Relaxed point defects in Al4GeO8 (C2/m)

Each is one defect in a periodic cell, named by the atoms that it adds and removes. Nearby atoms may have rearranged, and its site needn't be the most stable one. Unless it was free, the lattice is the bulk crystal's, which may come from another functional.

O in place of one Al atom (Al31Ge8O65, charge -2, atomic moments summing to 0.9 μB), loosely relaxed in r2SCAN:
104
Lattice="5.1898 -5.8218 -7.5281 -5.1898 -5.8218 7.5281 -6.5411 -5.8218 -7.5228" pbc="T T T"
Al -0.233 -10.185 -12.33
O -2.063 -10.177 -11.567
O -0.017 -8.72 -10.96
Al -1.76 -11.637 -10.223
Al -1.82 -8.728 -10.239
O -3.651 -11.631 -9.799
O -3.656 -8.701 -9.795
Al 1.269 -8.818 -9.688
Al -4.591 -13.087 -9.632
Al -4.577 -10.171 -9.617
O -1.448 -10.18 -9.188
O -1.433 -7.269 -9.19
O -5.483 -16.008 -8.097
O -5.407 -13.112 -8.066
O -5.417 -10.144 -8.059
O 0.508 -8.738 -8.099
O -5.497 -7.259 -8.087
Ge -6.533 -11.635 -7.471
Ge -0.58 -10.239 -7.532
Ge -0.641 -7.286 -7.506
O -1.783 -5.832 -7.073
O -1.73 -8.758 -6.954
O -1.828 -11.644 -6.919
O -5.928 -5.797 -5.878
O -5.786 -14.545 -5.845
O -5.727 -11.638 -5.822
O 0.147 -10.185 -5.812
O -5.935 -8.767 -5.812
O 0.144 -7.262 -5.826
O -3.964 -7.567 -5.685
Al -2.625 -11.656 -5.373
Al -2.546 -8.687 -5.403
Al 3.188 -7.26 -5.359
Al 3.238 -4.356 -5.339
O -3.535 -13.142 -5.183
O -3.529 -10.162 -5.177
O -2.806 -6.811 -5.216
O 2.313 -8.741 -5.145
O 2.286 -5.797 -5.145
O -3.611 -4.366 -4.993
Al 0.482 -8.733 -4.752
Al -5.587 -7.267 -4.8
Al -5.353 -13.112 -4.738
Al -5.358 -10.176 -4.738
Al 0.418 -5.798 -4.74
O -1.394 -11.634 -4.054
O -1.325 -8.76 -4.073
O -7.237 -13.081 -4.038
O -7.256 -10.204 -4.019
O -7.313 -7.268 -4.038
O -1.29 -5.743 -3.906
Al -3.246 -5.676 -3.678
O -5.131 -5.872 -3.628
O -5.214 -8.705 -3.473
O -5.155 -11.629 -3.447
O 0.684 -10.196 -3.407
O 0.72 -7.288 -3.416
O 0.739 -4.311 -3.397
Al -1.212 -10.153 -2.757
Al -7.025 -11.643 -2.714
Al -7.041 -8.735 -2.703
Al -1.126 -7.241 -2.724
Al -1.102 -4.344 -2.681
O -2.962 -7.212 -2.644
O -2.924 -4.374 -2.458
O -3.042 -10.108 -2.352
O -3.03 -13.111 -2.35
O -8.863 -11.639 -2.267
O -8.868 -8.743 -2.279
Al -3.942 -8.572 -2.186
Al -9.817 -13.087 -2.093
Al -3.918 -11.613 -2.136
Al -9.818 -10.19 -2.108
O -0.897 -11.62 -1.663
O -6.631 -10.188 -1.652
O -6.67 -7.288 -1.654
O -0.838 -8.703 -1.646
O -0.725 -5.815 -1.6
O -0.829 -2.88 -1.64
O -4.682 -11.628 -0.556
O -4.707 -8.697 -0.589
O -4.751 -5.834 -0.51
Ge -0.109 -11.626 -0.017
Ge -5.839 -10.171 0.035
Ge -0.042 -8.717 0.016
Ge -5.802 -7.225 0.009
Ge -0.072 -2.905 0.015
O -1.215 -10.142 0.581
O -6.964 -8.742 0.615
O -1.137 -7.26 0.623
O -1.17 -4.388 0.596
O -1.231 -1.455 0.581
O -5.042 -10.172 1.7
O -5.053 -7.274 1.722
Al -7.789 -8.831 2.182
Al -1.932 -7.264 2.193
Al -1.929 -4.364 2.185
O -2.866 -8.712 2.395
O -2.863 -5.814 2.403
Al -4.706 -8.716 2.787
Al -4.705 -5.815 2.776
O -6.519 -8.705 3.469
O -4.503 -7.246 4.127
Al -6.399 -7.269 4.765

O in place of one Al atom (Al31Ge8O65, charge -4, atomic moments summing to 0.9 μB), loosely relaxed in r2SCAN:
104
Lattice="5.1898 -5.8218 -7.5281 -5.1898 -5.8218 7.5281 -6.5411 -5.8218 -7.5228" pbc="T T T"
Al -0.201 -10.202 -12.372
O -1.957 -9.973 -11.737
O 0.096 -8.648 -11.131
O -3.866 -11.648 -10.729
Al -1.729 -8.824 -10.333
O -3.575 -8.796 -9.778
Al 1.097 -8.792 -9.651
Al -4.472 -12.95 -9.619
Al -4.472 -10.343 -9.619
O -0.773 -10.045 -9.283
O -1.338 -7.301 -9.226
O -3.641 -11.646 -8.678
O -5.493 -16.01 -8.169
O -5.571 -13.136 -8.178
O -5.569 -10.153 -8.178
O -5.492 -7.282 -8.169
O 0.67 -8.606 -7.916
Ge -0.462 -10.18 -7.491
Ge -0.609 -7.276 -7.496
O -1.614 -11.645 -6.976
O -1.723 -8.787 -6.995
O -1.784 -5.824 -6.969
O -5.687 -14.526 -5.96
O -5.684 -8.764 -5.961
O -5.767 -5.823 -5.974
O -5.735 -11.646 -5.911
O 0.156 -10.173 -5.755
O 0.025 -7.268 -5.759
Al -2.524 -11.646 -5.474
O 2.234 -5.822 -5.469
Al -2.572 -8.756 -5.44
O -3.515 -7.321 -5.373
Al -2.636 -5.824 -5.379
O -3.516 -4.326 -5.373
O -3.494 -13.067 -5.308
O -3.495 -10.224 -5.308
Al 3.254 -7.248 -5.301
Al 3.254 -4.396 -5.305
O 2.288 -8.714 -5.108
Al -5.335 -13.102 -4.849
Al -5.336 -10.189 -4.85
Al -5.391 -7.266 -4.844
Al 0.468 -8.702 -4.675
Al 0.481 -5.824 -4.679
O -7.145 -7.495 -4.208
O -7.232 -13.064 -4.062
O -1.381 -11.645 -4.067
O -7.232 -10.227 -4.062
O -1.419 -8.766 -4.061
O -1.443 -5.823 -4.033
O -4.93 -5.824 -3.788
O -5.094 -8.822 -3.602
O -5.149 -11.645 -3.528
O 0.697 -10.186 -3.384
O 0.618 -7.308 -3.377
O 0.618 -4.339 -3.378
Al -6.979 -11.645 -2.773
Al -6.919 -8.645 -2.804
Al -1.272 -10.173 -2.73
Al -1.292 -7.269 -2.702
Al -1.29 -4.378 -2.701
O -3.095 -13.128 -2.369
O -3.095 -10.162 -2.369
O -8.823 -11.646 -2.265
O -3.118 -7.25 -2.345
O -3.117 -4.397 -2.345
Al -3.976 -11.645 -2.171
O -8.765 -8.675 -2.249
Al -4.249 -5.823 -2.197
Al -9.745 -13.153 -2.117
Al -9.745 -10.14 -2.117
Al -4.093 -8.677 -2.123
O -5.966 -7.423 -1.755
O -0.936 -11.645 -1.666
O -6.529 -10.168 -1.698
O -0.958 -8.746 -1.643
O -0.938 -5.824 -1.628
O -0.957 -2.9 -1.643
O -4.693 -11.645 -0.547
O -4.52 -8.863 -0.389
O -4.496 -5.824 -0.405
Ge -0.083 -11.647 -0.037
Ge -5.8 -10.192 0.033
Ge -0.072 -8.733 -0.021
Ge -5.654 -7.289 0.035
Ge -0.053 -5.822 -0.026
Ge -0.074 -2.914 -0.018
O -6.914 -8.683 0.533
O -1.171 -10.174 0.593
O -1.186 -7.277 0.627
O -1.188 -4.369 0.628
O -1.172 -1.473 0.595
O -5.165 -10.201 1.769
O -5.035 -7.295 1.771
Al -7.761 -8.714 2.089
Al -1.95 -7.299 2.203
Al -1.95 -4.345 2.203
O -2.901 -8.753 2.417
O -2.871 -5.822 2.424
Al -4.69 -5.824 2.842
Al -4.722 -8.766 2.851
O -6.608 -8.703 3.468
O -4.493 -7.284 4.144
Al -6.461 -7.295 4.798

O in place of one Ge atom (Al32Ge7O65, charge -2), loosely relaxed in r2SCAN:
104
Lattice="5.1898 -5.8218 -7.5281 -5.1898 -5.8218 7.5281 -6.5411 -5.8218 -7.5228" pbc="T T T"
Al -0.207 -10.234 -12.335
O -2.053 -10.169 -11.555
O 0.018 -8.729 -10.967
Al -1.82 -11.648 -10.275
Al -1.84 -8.739 -10.276
O -3.656 -11.63 -9.877
O -3.652 -8.728 -9.921
Al -4.579 -13.099 -9.69
Al -4.6 -10.17 -9.663
Al 1.255 -8.738 -9.672
O -1.482 -10.188 -9.159
O -1.466 -7.278 -9.185
O -5.176 -15.699 -8.108
O -5.368 -13.018 -8.12
O -5.411 -10.212 -8.113
O 0.453 -8.744 -8.099
O -5.346 -7.444 -8.121
Ge -6.401 -14.544 -7.583
Ge -6.518 -11.628 -7.527
Ge -0.676 -10.196 -7.506
Ge -6.532 -8.647 -7.524
Ge -0.664 -7.279 -7.524
O -1.794 -11.657 -6.902
O -1.795 -8.73 -6.93
O -1.786 -5.823 -6.937
O 0.141 -7.285 -5.864
O -5.813 -14.558 -5.818
O -5.698 -11.662 -5.842
O 0.106 -10.204 -5.829
O -5.717 -8.761 -5.838
O -5.895 -5.794 -5.741
Al -2.63 -8.723 -5.381
Al 3.273 -7.353 -5.38
Al -2.621 -5.82 -5.382
Al 3.367 -4.442 -5.422
Al -2.591 -11.658 -5.33
O -3.534 -13.115 -5.174
O -3.52 -10.199 -5.164
O -3.555 -7.268 -5.182
O 2.364 -5.853 -5.222
O -3.545 -4.363 -5.18
O 2.286 -8.794 -5.069
Al -5.435 -7.232 -4.863
Al -5.381 -13.109 -4.765
Al -5.378 -10.191 -4.781
Al 0.497 -8.739 -4.76
Al 0.532 -5.825 -4.792
O -7.221 -13.086 -4.059
O -7.217 -10.211 -4.074
O -1.372 -8.713 -4.091
O -1.363 -5.816 -4.093
O -1.369 -11.654 -3.998
O -7.241 -7.299 -4.034
O 0.703 -7.26 -3.468
O 0.724 -4.371 -3.482
O -5.158 -11.65 -3.44
O 0.676 -10.212 -3.424
O -5.182 -8.737 -3.444
O -5.174 -5.812 -3.37
Al -7.034 -11.642 -2.751
Al -1.169 -10.104 -2.769
Al -7.012 -8.724 -2.765
Al -1.153 -7.245 -2.753
Al -1.15 -4.371 -2.751
O -3.014 -10.15 -2.362
O -8.815 -8.709 -2.417
O -3 -13.104 -2.342
O -8.851 -11.638 -2.343
O -2.991 -7.267 -2.332
O -2.992 -4.364 -2.337
Al -3.914 -11.631 -2.153
Al -3.957 -8.705 -2.163
Al -9.788 -13.099 -2.089
Al -9.765 -10.16 -2.128
Al -3.928 -5.814 -2.124
O -6.652 -10.186 -1.662
O -0.773 -8.683 -1.704
O -0.792 -5.817 -1.693
O -0.794 -2.943 -1.708
O -0.986 -11.526 -1.608
O -6.656 -7.278 -1.634
O -4.721 -11.643 -0.586
O -4.727 -8.726 -0.574
O -4.72 -5.819 -0.545
O -0.642 -11.371 -0.193
Ge -5.854 -10.192 -0.002
Ge -5.853 -7.277 0.022
O -1.266 -10.112 0.357
O -6.972 -8.739 0.598
O -1.08 -7.303 0.558
O -1.113 -4.48 0.583
O -1.386 -1.91 0.602
O -5.041 -10.194 1.657
O -5.047 -7.285 1.691
Al -1.883 -7.301 2.123
Al -1.915 -4.372 2.126
Al -7.788 -8.745 2.157
O -2.802 -8.787 2.28
O -2.849 -5.852 2.341
Al -4.65 -8.75 2.749
Al -4.662 -5.832 2.787
O -6.543 -8.739 3.439
O -4.494 -7.262 4.095
Al -6.349 -7.321 4.809

O in place of one Ge atom (Al32Ge7O65, charge -4), loosely relaxed in r2SCAN:
104
Lattice="5.1898 -5.8218 -7.5281 -5.1898 -5.8218 7.5281 -6.5411 -5.8218 -7.5228" pbc="T T T"
Al -0.244 -10.228 -12.35
O -2.065 -10.181 -11.553
O 0.002 -8.706 -10.919
Al -1.866 -11.644 -10.278
Al -1.896 -8.725 -10.277
O -3.698 -8.696 -9.986
O -3.691 -11.645 -9.845
Al 1.249 -8.726 -9.667
Al -4.613 -13.145 -9.628
Al -4.612 -10.144 -9.627
O -1.519 -10.177 -9.156
O -1.477 -7.277 -9.161
O -5.456 -12.993 -8.101
O -5.455 -10.297 -8.101
O 0.449 -8.732 -8.096
O -4.971 -15.419 -7.962
O -4.972 -7.871 -7.966
Ge -6.492 -14.634 -7.487
Ge -0.69 -10.184 -7.522
Ge -6.491 -8.657 -7.487
Ge -0.684 -7.277 -7.509
O -1.823 -11.644 -6.941
O -1.806 -8.728 -6.921
O -1.808 -5.822 -6.916
O 0.119 -10.186 -5.873
O 0.127 -7.273 -5.857
O -5.736 -11.645 -5.798
O -5.805 -14.513 -5.74
O -5.806 -8.777 -5.74
O -5.797 -5.824 -5.742
Al -2.643 -11.644 -5.388
Al -2.643 -8.726 -5.377
Al 3.322 -7.279 -5.444
Al -2.643 -5.823 -5.358
Al 3.323 -4.365 -5.444
O -3.56 -13.103 -5.176
O -3.56 -10.186 -5.175
O 2.315 -8.728 -5.169
O 2.352 -5.822 -5.216
O -3.556 -7.28 -5.14
O -3.557 -4.365 -5.14
Al 0.525 -8.728 -4.766
Al -5.434 -7.241 -4.82
Al 0.539 -5.822 -4.764
Al -5.41 -13.091 -4.732
Al -5.411 -10.198 -4.732
O -1.4 -11.644 -4.128
O -1.393 -8.718 -4.095
O -1.383 -5.822 -4.082
O -7.239 -13.067 -4.032
O -7.24 -10.221 -4.033
O -7.256 -7.286 -4.025
O 0.662 -10.165 -3.502
O 0.688 -7.258 -3.461
O 0.688 -4.386 -3.461
O -5.163 -11.644 -3.405
O -5.188 -8.76 -3.391
O -5.19 -5.823 -3.34
Al -1.152 -10.135 -2.797
Al -7.086 -8.742 -2.75
Al -7.089 -11.644 -2.713
Al -1.145 -7.271 -2.732
Al -1.145 -4.374 -2.732
O -8.888 -8.77 -2.457
O -2.983 -13.095 -2.33
O -8.846 -11.643 -2.299
O -2.983 -10.193 -2.33
O -2.998 -7.291 -2.313
O -2.998 -4.354 -2.313
Al -3.925 -11.644 -2.128
Al -3.94 -8.741 -2.139
Al -3.921 -5.822 -2.126
Al -9.927 -13.033 -2.004
Al -9.928 -10.254 -2.002
O -0.814 -11.645 -1.798
O -0.74 -8.728 -1.716
O -0.875 -5.823 -1.676
O -0.74 -2.917 -1.716
O -6.667 -10.188 -1.634
O -6.709 -7.29 -1.628
O -4.737 -11.644 -0.567
O -4.741 -8.733 -0.569
O -4.746 -5.822 -0.565
Ge -5.874 -10.188 0.019
Ge -5.878 -7.281 0.007
Ge -0.032 -5.822 0.019
O -1.244 -9.941 0.531
O -1.245 -1.706 0.532
O -6.996 -8.738 0.606
O -1.14 -7.227 0.604
O -1.142 -4.418 0.604
O -5.063 -10.193 1.671
O -5.071 -7.279 1.656
Al -7.834 -8.742 2.15
Al -1.924 -7.289 2.164
Al -1.926 -4.356 2.163
O -2.874 -8.738 2.36
O -2.877 -5.823 2.352
Al -4.664 -8.738 2.761
Al -4.695 -5.822 2.761
O -6.583 -8.749 3.432
O -4.528 -7.301 4.025
Al -6.343 -7.333 4.73
O -4.59 -5.823 6.106

O in place of one Ge atom (Al32Ge7O65, charge -1, atomic moments summing to 2.6 μB), loosely relaxed in r2SCAN:
104
Lattice="5.1898 -5.8218 -7.5281 -5.1898 -5.8218 7.5281 -6.5411 -5.8218 -7.5228" pbc="T T T"
Al -0.174 -10.141 -12.287
O -2.018 -10.206 -11.612
O 0.031 -8.725 -10.957
Al -1.84 -11.645 -10.279
Al -1.832 -8.73 -10.274
O -3.665 -11.644 -9.871
O -3.642 -8.753 -9.915
Al -4.609 -13.105 -9.661
Al -4.609 -10.184 -9.662
Al 1.268 -8.735 -9.66
O -1.459 -10.192 -9.19
O -1.459 -7.276 -9.185
O -5.293 -15.803 -8.095
O -5.419 -13.068 -8.108
O -5.419 -10.219 -8.109
O 0.464 -8.739 -8.096
O -5.291 -7.485 -8.094
Ge -6.527 -14.608 -7.52
Ge -6.53 -11.644 -7.517
Ge -0.668 -10.189 -7.518
Ge -6.526 -8.679 -7.52
Ge -0.66 -7.278 -7.525
O -1.795 -11.645 -6.931
O -1.794 -8.732 -6.948
O -1.784 -5.823 -6.938
O 0.138 -7.277 -5.862
O -5.728 -14.531 -5.819
O -5.705 -11.644 -5.843
O 0.116 -10.195 -5.841
O -5.728 -8.758 -5.818
O -5.828 -5.822 -5.769
Al -2.59 -11.645 -5.356
Al -2.618 -8.726 -5.399
Al 3.257 -7.297 -5.395
Al -2.593 -5.823 -5.376
Al 3.257 -4.347 -5.394
O -3.524 -13.1 -5.17
O -3.524 -10.189 -5.17
O -3.553 -7.265 -5.203
O 2.336 -5.822 -5.188
O -3.553 -4.38 -5.203
O 2.31 -8.756 -5.113
Al -5.373 -13.086 -4.775
Al -5.373 -10.202 -4.775
Al 0.505 -8.729 -4.771
Al -5.365 -7.326 -4.759
Al 0.516 -5.822 -4.775
O -7.219 -13.092 -4.058
O -7.219 -10.196 -4.058
O -1.374 -8.712 -4.103
O -7.208 -7.262 -4.084
O -1.366 -5.823 -4.08
O -1.369 -11.644 -4.026
O 0.696 -7.27 -3.46
O 0.696 -4.374 -3.46
O -5.158 -11.644 -3.441
O 0.675 -10.2 -3.427
O -5.159 -8.741 -3.429
O -5.166 -5.823 -3.432
Al -1.17 -10.096 -2.8
Al -7.038 -11.645 -2.744
Al -7.021 -8.737 -2.746
Al -1.154 -7.257 -2.74
Al -1.154 -4.387 -2.74
O -8.831 -8.714 -2.385
O -2.985 -13.102 -2.341
O -8.861 -11.644 -2.333
O -2.985 -10.186 -2.341
O -2.999 -7.275 -2.348
O -2.999 -4.37 -2.348
Al -3.924 -11.644 -2.152
Al -9.783 -13.12 -2.107
Al -9.783 -10.169 -2.107
Al -3.921 -8.732 -2.132
Al -3.932 -5.822 -2.14
O -0.88 -11.643 -1.7
O -6.649 -10.191 -1.657
O -0.8 -8.705 -1.704
O -6.648 -7.275 -1.662
O -0.81 -5.822 -1.675
O -0.799 -2.939 -1.703
O -4.721 -11.645 -0.582
O -4.725 -8.728 -0.568
O -4.729 -5.823 -0.566
O -0.424 -11.64 -0.437
Ge -5.85 -10.189 0.002
Ge -5.857 -7.279 0.01
O -1.316 -9.902 0.565
O -6.983 -8.736 0.58
O -1.103 -7.24 0.588
O -1.103 -4.405 0.588
O -1.315 -1.743 0.566
O -5.053 -10.19 1.666
O -5.074 -7.272 1.688
Al -7.807 -8.741 2.13
Al -1.91 -7.282 2.142
Al -1.911 -4.361 2.142
O -2.879 -8.71 2.416
O -2.856 -5.822 2.354
Al -4.685 -8.738 2.757
Al -4.67 -5.822 2.777
O -6.564 -8.754 3.427
O -4.516 -7.266 4.101
Al -6.36 -7.369 4.729

O in place of one Ge atom (Al32Ge7O65, charge -3, atomic moments summing to 0.9 μB), loosely relaxed in r2SCAN:
104
Lattice="5.1898 -5.8218 -7.5281 -5.1898 -5.8218 7.5281 -6.5411 -5.8218 -7.5228" pbc="T T T"
Al -0.235 -10.216 -12.338
O -2.066 -10.185 -11.564
O 0.007 -8.713 -10.923
Al -1.86 -11.644 -10.279
Al -1.89 -8.727 -10.273
O -3.688 -11.644 -9.86
O -3.706 -8.701 -9.942
Al -4.617 -13.125 -9.651
Al -4.618 -10.163 -9.65
Al 1.254 -8.729 -9.661
O -1.52 -10.18 -9.161
O -1.481 -7.28 -9.166
O -5.42 -13.022 -8.096
O -5.422 -10.266 -8.095
O 0.44 -8.733 -8.097
O -5.035 -15.513 -7.943
O -5.034 -7.773 -7.944
Ge -6.53 -14.611 -7.474
Ge -6.541 -11.645 -7.504
Ge -0.695 -10.187 -7.523
Ge -6.53 -8.676 -7.474
Ge -0.688 -7.273 -7.512
O -1.826 -11.644 -6.935
O -1.811 -8.728 -6.925
O -1.815 -5.822 -6.917
O 0.109 -10.188 -5.87
O 0.121 -7.276 -5.858
O -5.729 -11.644 -5.803
O -5.79 -5.822 -5.759
O -5.799 -14.513 -5.75
O -5.798 -8.777 -5.75
Al -2.634 -11.645 -5.375
Al -2.64 -8.725 -5.376
Al 3.303 -7.28 -5.437
Al -2.639 -5.823 -5.356
Al 3.304 -4.363 -5.439
O -3.554 -13.102 -5.164
O -3.553 -10.187 -5.164
O 2.314 -8.734 -5.159
O 2.342 -5.822 -5.211
O -3.559 -7.28 -5.145
O -3.559 -4.367 -5.144
Al 0.518 -8.728 -4.775
Al -5.425 -7.251 -4.81
Al 0.527 -5.822 -4.773
Al -5.403 -13.093 -4.731
Al -5.402 -10.196 -4.731
O -1.394 -11.645 -4.096
O -1.393 -8.715 -4.089
O -1.383 -5.822 -4.074
O -7.241 -13.073 -4.032
O -7.241 -10.216 -4.033
O -7.255 -7.282 -4.035
O 0.664 -10.158 -3.503
O 0.688 -7.259 -3.466
O 0.688 -4.385 -3.466
O -5.163 -11.645 -3.408
O -5.183 -8.753 -3.395
O -5.188 -5.823 -3.357
Al -1.159 -10.126 -2.801
Al -7.079 -11.644 -2.714
Al -7.08 -8.74 -2.746
Al -1.144 -7.267 -2.733
Al -1.144 -4.377 -2.733
O -8.895 -8.765 -2.414
O -2.976 -13.095 -2.318
O -8.847 -11.643 -2.308
O -2.976 -10.194 -2.318
O -2.99 -7.287 -2.306
O -2.99 -4.358 -2.305
Al -3.926 -11.644 -2.126
Al -3.935 -8.738 -2.133
Al -3.924 -5.823 -2.127
Al -9.911 -13.047 -2.038
Al -9.911 -10.241 -2.036
O -0.789 -11.645 -1.75
O -0.73 -8.728 -1.711
O -0.832 -5.822 -1.672
O -0.73 -2.917 -1.71
O -6.671 -10.186 -1.638
O -6.71 -7.287 -1.633
O -4.74 -11.643 -0.569
O -4.749 -8.734 -0.57
O -4.754 -5.822 -0.569
Ge -5.878 -10.193 0.016
Ge -5.885 -7.28 0.006
O -1.258 -9.946 0.535
O -1.258 -1.699 0.538
O -7.001 -8.739 0.603
O -1.129 -7.227 0.598
O -1.128 -4.419 0.598
O -5.069 -10.19 1.669
O -5.08 -7.278 1.658
Al -7.831 -8.743 2.152
Al -1.921 -7.287 2.161
Al -1.922 -4.357 2.161
O -2.874 -5.822 2.344
O -2.875 -8.732 2.369
Al -4.672 -8.738 2.753
Al -4.693 -5.822 2.752
O -6.584 -8.752 3.439
O -4.527 -7.308 4.024
Al -6.349 -7.342 4.727
O -4.569 -5.823 6.013

O in place of one Ge atom (Al32Ge7O65, charge +1, atomic moments summing to 0.8 μB), loosely relaxed in r2SCAN:
104
Lattice="5.1898 -5.8218 -7.5281 -5.1898 -5.8218 7.5281 -6.5411 -5.8218 -7.5228" pbc="T T T"
Al -0.164 -10.148 -12.248
O -2.019 -10.205 -11.599
O 0.04 -8.732 -10.965
Al -1.83 -11.645 -10.251
Al -1.829 -8.727 -10.255
O -3.667 -11.644 -9.866
O -3.662 -8.737 -9.876
Al -4.61 -13.1 -9.671
Al -4.611 -10.189 -9.671
Al 1.274 -8.738 -9.652
O -1.469 -10.185 -9.18
O -1.461 -7.275 -9.19
O -5.377 -15.938 -8.095
O -5.414 -13.103 -8.105
O -5.414 -10.185 -8.105
O 0.459 -8.738 -8.095
O -5.376 -7.349 -8.094
Ge -6.53 -11.644 -7.521
Ge -0.668 -10.195 -7.514
Ge -0.663 -7.272 -7.527
O -1.789 -8.731 -6.953
O -1.792 -11.645 -6.917
O -1.789 -5.823 -6.939
O -5.734 -11.644 -5.853
O 0.141 -7.271 -5.868
O -5.749 -14.556 -5.841
O 0.118 -10.187 -5.83
O -5.748 -8.733 -5.841
O -5.85 -5.822 -5.731
Al -2.602 -11.645 -5.356
Al -2.627 -8.721 -5.414
Al 3.281 -7.273 -5.377
Al -2.597 -5.823 -5.375
Al 3.281 -4.371 -5.378
O -3.535 -13.103 -5.175
O -3.535 -10.186 -5.175
O 2.336 -8.737 -5.156
O -3.56 -7.265 -5.205
O 2.342 -5.822 -5.186
O -3.56 -4.381 -5.205
Al -5.376 -13.095 -4.78
Al -5.375 -10.193 -4.78
Al 0.507 -8.71 -4.799
Al 0.511 -5.822 -4.787
Al -5.354 -7.319 -4.72
O -7.219 -13.101 -4.057
O -7.219 -10.188 -4.058
O -1.378 -8.702 -4.113
O -7.209 -7.263 -4.07
O -1.362 -5.822 -4.072
O -1.384 -11.644 -3.994
O -5.16 -11.644 -3.461
O 0.702 -7.279 -3.466
O 0.702 -4.365 -3.466
O 0.661 -10.219 -3.412
O -5.15 -8.735 -3.438
O -5.159 -5.823 -3.404
Al -1.199 -10.065 -2.861
Al -1.153 -7.255 -2.75
Al -1.153 -4.388 -2.75
Al -7.024 -11.645 -2.742
Al -7.019 -8.74 -2.727
O -2.97 -13.095 -2.327
O -8.858 -11.645 -2.338
O -2.97 -10.193 -2.327
O -8.85 -8.73 -2.347
O -2.981 -7.277 -2.335
O -2.981 -4.368 -2.335
Al -3.935 -11.644 -2.159
Al -9.784 -13.104 -2.141
Al -9.784 -10.185 -2.141
Al -3.916 -8.729 -2.124
Al -3.917 -5.822 -2.119
O -6.651 -10.193 -1.662
O -0.787 -8.728 -1.701
O -6.658 -7.283 -1.652
O -0.778 -5.822 -1.672
O -0.787 -2.916 -1.701
O -0.863 -11.643 -1.57
O -4.725 -11.645 -0.59
O -4.731 -8.729 -0.567
O -4.724 -5.822 -0.553
O -0.295 -11.643 -0.435
Ge -5.854 -10.196 0.001
Ge 0 -8.752 0
Ge -5.857 -7.273 0.014
Ge 0 -2.892 0.001
O -1.273 -10.04 0.511
O -1.274 -1.606 0.513
O -6.979 -8.736 0.575
O -1.119 -7.27 0.579
O -1.119 -4.375 0.579
O -5.049 -10.196 1.66
O -5.071 -7.28 1.698
Al -7.818 -8.745 2.114
Al -1.908 -7.277 2.153
Al -1.908 -4.367 2.152
O -2.853 -8.73 2.372
O -2.857 -5.822 2.361
Al -4.682 -8.757 2.73
Al -4.678 -5.822 2.757
O -6.568 -8.765 3.416
O -4.53 -7.247 4.116
Al -6.388 -7.401 4.667

Al in place of one O atom (Al33Ge8O63, charge +1), loosely relaxed in r2SCAN:
104
Lattice="5.1898 -5.8218 -7.5281 -5.1898 -5.8218 7.5281 -6.5411 -5.8218 -7.5228" pbc="T T T"
Al -0.232 -10.183 -12.263
O -2.049 -10.172 -11.548
O -0.035 -8.667 -10.935
Al -1.839 -11.643 -10.221
Al -1.873 -8.713 -10.237
O -3.658 -11.643 -9.794
O -3.696 -8.717 -9.824
Al 1.275 -8.726 -9.712
Al -4.604 -13.093 -9.627
Al -4.609 -10.196 -9.63
O -1.484 -10.15 -9.156
O -1.634 -7.13 -9.115
O -5.439 -16.008 -8.076
O -5.425 -13.099 -8.07
O -5.427 -10.188 -8.072
O 0.477 -8.674 -8.144
O -5.438 -7.281 -8.076
Ge -0.665 -10.154 -7.512
Ge -0.406 -7.167 -7.458
Ge 5.149 -5.822 -7.507
O -1.771 -11.644 -6.941
O -1.726 -8.668 -6.902
O 0.178 -10.174 -5.877
O -5.793 -14.561 -5.835
O -5.777 -11.644 -5.842
O -5.795 -8.729 -5.833
O 0.284 -7.259 -5.797
O -5.786 -5.823 -5.822
Al -2.598 -11.646 -5.403
Al -2.582 -8.719 -5.368
Al -2.781 -5.826 -5.444
Al 3.269 -7.28 -5.34
Al 3.271 -4.365 -5.341
O -3.535 -13.109 -5.23
O -3.537 -10.185 -5.226
O 2.35 -8.742 -5.136
O -3.598 -7.337 -5.054
O 2.369 -5.821 -5.096
O -3.597 -4.313 -5.058
Al -5.347 -13.118 -4.813
Al -5.347 -10.172 -4.811
Al 0.522 -8.737 -4.758
Al -5.423 -7.283 -4.735
Al 0.537 -5.825 -4.689
O -1.392 -5.825 -4.159
O -7.251 -13.085 -4.052
O -1.349 -11.644 -4.107
O -1.32 -8.72 -4.089
O -7.251 -10.205 -4.041
O -7.239 -7.292 -4.019
O -5.14 -11.645 -3.466
O 0.694 -10.203 -3.472
O -5.225 -8.801 -3.404
O 0.707 -7.274 -3.406
O -5.203 -5.822 -3.411
O 0.704 -4.372 -3.414
Al -6.936 -11.648 -2.929
Al -1.136 -10.179 -2.779
Al -1.166 -7.274 -2.77
Al -1.169 -4.37 -2.77
Al -7.061 -8.751 -2.709
O -2.946 -13.136 -2.462
O -2.944 -10.147 -2.47
Al -3.788 -11.641 -2.273
O -8.879 -8.751 -2.288
O -2.987 -7.274 -2.33
O -2.989 -4.364 -2.329
Al -3.91 -8.734 -2.186
Al -9.893 -13.133 -2.141
O -8.91 -11.645 -2.143
Al -9.889 -10.156 -2.138
Al -3.926 -5.82 -2.141
O -0.791 -11.644 -1.683
O -0.775 -8.738 -1.678
O -0.8 -5.821 -1.688
O -0.775 -2.907 -1.68
O -6.808 -10.347 -1.569
O -6.674 -7.314 -1.629
O -4.354 -11.627 -0.645
O -4.709 -8.783 -0.618
O -4.746 -5.819 -0.587
Al -7.831 -11.662 -0.512
Ge -0.033 -8.729 0.01
Ge -5.854 -7.305 0.014
Ge -0.022 -5.823 -0.008
Ge -0.034 -2.916 0.01
Ge -5.591 -10.291 0.052
O -1.157 -10.189 0.592
O -6.908 -8.806 0.619
O -1.155 -7.272 0.574
O -1.154 -4.374 0.576
O -1.157 -1.457 0.593
O -5.014 -7.293 1.649
O -4.925 -10.215 1.724
Al -1.934 -7.278 2.147
Al -7.771 -8.753 2.153
Al -1.93 -4.37 2.152
O -2.846 -8.728 2.384
O -2.854 -5.823 2.391
Al -4.698 -5.823 2.712
Al -4.674 -8.733 2.766
O -6.513 -8.747 3.437
O -4.498 -7.265 4.053
Al -6.328 -7.287 4.748
